Relaxed structures: Co2N

One point defect at a time was put into Co2N: N vacancy; Co-on-N antisite; Co vacancy. The perfect cell has 24 atoms. Its lattice was held, and the atoms relaxed.

Co2N (Pbcn), relaxed in PBEsol:
{"group": "Pbcn", "cell": {"a": 4.226, "b": 5.261, "c": 4.725}, "sites": [["Co", "8d", 0.243, 0.1181, 0.0825], ["N", "4c", 0, 0.1422, 0.75]]}

A neutral N vacancy in Co2N (Pbcn), 24-atom cell, spin-polarized, relaxed in PBEsol:
23
Lattice="-4.2258 0 -4.7252 4.2258 0 -4.7252 4.2258 -5.2615 0" pbc="T T T"
N 4.211 -4.543 -8.345
N 2.113 -1.876 -8.269
Co 3.182 -3.224 -7.485
Co -1.006 -0.645 -7.51
Co 5.241 -4.653 -6.722
Co 1.102 -1.998 -6.69
N 2.161 -3.376 -5.912
N 0 -0.746 -5.907
Co 3.211 -4.653 -5.091
Co 7.4 -4.634 -5.148
Co -1.102 -1.998 -5.123
Co 3.138 -1.948 -5.146
Co 1.101 -3.28 -4.351
Co -3.193 -0.631 -4.385
Co 5.269 -3.224 -4.328
Co 1.006 -0.645 -4.303
N 4.24 -4.543 -3.468
N 2.113 -1.902 -3.544
Co 3.125 -3.28 -2.737
Co -1.033 -0.631 -2.703
Co 5.277 -4.634 -1.94
Co 1.088 -1.948 -1.942
N 2.064 -3.376 -1.176

A neutral Co-on-N antisite in Co2N (Pbcn), 24-atom cell, spin-polarized, relaxed in PBEsol:
24
Lattice="-4.2258 0 -4.7252 4.2258 0 -4.7252 4.2258 -5.2615 0" pbc="T T T"
N 2.113 -2.017 -8.269
N 4.246 -4.556 -8.186
Co -0.958 -0.817 -7.51
Co 3.39 -3.079 -7.411
Co 1.104 -2.076 -6.681
Co 5.288 -4.732 -6.62
N 2.198 -3.391 -5.944
N 0 -0.835 -5.907
Co 3.164 -4.732 -5.193
Co -1.104 -2.076 -5.132
Co 3.092 -1.943 -5.13
Co 6.996 -4.484 -4.596
Co 1.113 -3.394 -4.383
Co 5.062 -3.079 -4.402
Co 0.958 -0.817 -4.304
Co -3.14 -0.643 -4.15
N 4.206 -4.556 -3.627
N 2.113 -2.022 -3.544
Co -1.085 -0.643 -2.938
Co 3.112 -3.394 -2.705
Co 5.682 -4.484 -2.492
Co 1.134 -1.943 -1.957
Co 0 -0.035 -1.181
N 2.027 -3.391 -1.144

A neutral Co vacancy in Co2N (Pbcn), 24-atom cell, relaxed in PBEsol:
23
Lattice="-4.2258 0 -4.7252 4.2258 0 -4.7252 4.2258 -5.2615 0" pbc="T T T"
N 4.161 -4.515 -8.332
N 2.079 -1.838 -8.23
Co 3.146 -3.266 -7.469
Co -0.979 -0.593 -7.456
Co 1.077 -2.003 -6.672
N 2.114 -3.389 -5.9
N -0.015 -0.784 -5.899
Co 3.26 -4.632 -5.168
Co 7.408 -4.624 -5.161
Co -1.088 -1.999 -5.081
Co 3.142 -2.014 -5.099
Co 1.027 -0.638 -4.356
Co 1.076 -3.277 -4.325
Co 5.32 -3.241 -4.34
Co -3.218 -0.595 -4.337
N 4.23 -4.515 -3.566
N 2.11 -1.888 -3.531
Co -1.01 -0.622 -2.753
Co 3.106 -3.284 -2.747
Co 5.261 -4.656 -1.99
Co 1.114 -2.033 -1.952
N -0.006 -0.765 -1.196
N 2.141 -3.327 -1.147
